Trigonal Ba2CaSb2 from first principles

This crystal was modelled from Ba2SrSb2 (P-3m1; itself a constructed crystal) by replacing Sr by Ca.

Method
Quantum ESPRESSO relaxed the cell in PBEsol, with PseudoDojo 0.4.1 norm-conserving PBEsol pseudopotentials, cutoffs of 80 Ry for the orbitals and 320 Ry for the density, and Gaussian smearing of 0.1 eV. That geometry also served for the hybrid HSE06 (VASP).

Computing times, on virtual CPUs of a shared Intel Xeon server
Method | k-points | One run
PBEsol (Quantum ESPRESSO) | 7×7×5 | 3 min on 4 CPUs
r2SCAN (VASP) | 7×7×5 | not given
HSE06 (VASP) | 6×6×6 | not given
HSE12s (VASP) | 4×4×3 | not given
One run is the wall time to compute the 5-atom cell from scratch, at fixed geometry with those k-points, plus any analysis of its bands, orbitals and charges, which differs between methods. HSE06 (VASP) takes its exact exchange from every second k-point along each axis.

Spin-orbit coupling is left out of the gap, though the crystal holds Sb. A mobility here is the drift mobility that phonons alone allow, with no impurities, defects or alloy disorder; a Hall mobility can be 0.6 to 2 times that. It is from the Boltzmann equation at its own method's geometry, with bands fitted to a separate HSE06 run and spin–orbit coupling added. The phonons and couplings are PBEsol's, as the program for them takes no meta-GGA. The phonons are adjusted to match the speeds of sound and zone-centre vibrations of that method, and PBEsol's permittivity is lowered by a rule tuned to measured ones. In tests with r2SCAN the mobility was 0.7 to 1.2 times the highest measured one for the purest crystals (Si, Ge, GaAs and InP). Across 33 crystals this ratio was typically 1.3, as it was with PBEsol, and between 0.8 and 5 in four cases out of five. A change of under about 10% can be numerical.

Structure
The crystal is trigonal (P-3m1). Its primitive cell in POSCAR format:
Ba2CaSb2
1.0
5.6183 0 0
-2.8092 4.8656 0
0 0 7.2236
Ca Sb Ba
1 2 2
Direct
0 0 0
0.3333 0.6667 0.8068
0.6667 0.3333 0.1932
0.3333 0.6667 0.3032
0.6667 0.3333 0.6968

Properties
Property | Method and value
Band gap (eV) | PBEsol gives 0.19, HSE06 gives 0.67
Formation energy (eV/atom) | PBEsol gives −0.960
Volume per atom (Å³) | PBEsol gives 39.49
Electron mobility at 300 K (mean over directions), in cm²/(V s) | PBEsol gives 99.3

The machine-learned potential PET-MAD-S 1.6 disagrees on the formation energy, giving −1.203 eV/atom.

Stability
At 0 K, PBEsol finds no imaginary vibration at the zone centre.